Crystal record: Sc3Ir2Co (P-3m1)

The starting structure is a guess, made by putting other elements into another crystal's structure, and relaxing or resizing it with learned potentials.

We optimised the atoms and lattice with plane-wave PBEsol, keeping the symmetry. We then ran the hybrid HSE06 on the result. For comparison we relaxed it with the machine-learned potential MACE-MPA-0 and r2SCAN.

Computing times, on virtual CPUs of a shared AMD EPYC server
Method | k-points | One run
PBEsol | 9×9×3 | 48 s on 2 CPUs
r2SCAN | 9×9×3 | 84 s on 1 CPU
HSE06 | 9×9×3 | 84 s on 16 CPUs
HISS | 9×9×3 | 1.9 min on 16 CPUs
MACE-MPA-0 | n/a | under 1 s on 1 CPU
PBEsol+DMFT (w2dynamics) | 8×8×4 | not given
One run is the wall time to compute the 12-atom cell from scratch, at fixed geometry with those k-points, plus any analysis of its bands, orbitals and charges, which differs between methods. DMFT's k-points and times are for primitive cells, which can have fewer atoms, and one run covers its bands and all the iterations of its loop.

HSE06 tends to make a metal's bands too wide and its moments too large, so a GGA is often nearer to measurement. The density of states is a broadened average over interpolated bands, and can be 20% or more from the value at the Fermi level itself. The spins were started parallel, and another order may lie lower.

data_Sc3Ir2Co
_symmetry_space_group_name_H-M 'P-3m1'
_symmetry_Int_Tables_number 164
_cell_length_a 4.467
_cell_length_b 4.467
_cell_length_c 10.94
_cell_angle_alpha 90
_cell_angle_beta 90
_cell_angle_gamma 120
loop_
_atom_site_label
_atom_site_fract_x
_atom_site_fract_y
_atom_site_fract_z
Sc1 0 0 0.2465
Sc2 0.3333 0.6667 0.0825
Sc3 0.6667 0.3333 0.4136
Co1 0.6667 0.3333 0.1666
Ir1 0 0 0
Ir2 0 0 0.5
Ir3 0.3333 0.6667 0.3314

Property | PBEsol | HSE06 | MACE-MPA-0 | r2SCAN
Formation energy (eV/atom) | −0.806 | n/a | −0.816 | −0.906
Spin moment per atom (μB) | 0.05 | 0.10 | n/a | 0.09
Volume per atom (Å³) | 15.75 | n/a | 16.42 | 16.32
Bulk modulus (GPa) | 163 | n/a | 151 | 150
Density of states within 0.4 eV of E_F (states/eV per atom) | 0.36 | 0.28 | n/a | 0.33
Shear modulus (GPa) | 69 | n/a | 69 | 73

It has no band gap in PBEsol. It has none in HSE06 or HISS either. Dynamical mean-field theory (PBEsol+DMFT in w2dynamics; U = 7.3 eV and J = 0.88 eV on Co d) describes the paramagnet at 600 K. Such results depend on U and J. The paramagnet is a Fermi liquid. It has a mass enhancement of 1.5 and no large unscreened d moment.

At 0 K, PBEsol finds no imaginary vibration at the zone centre.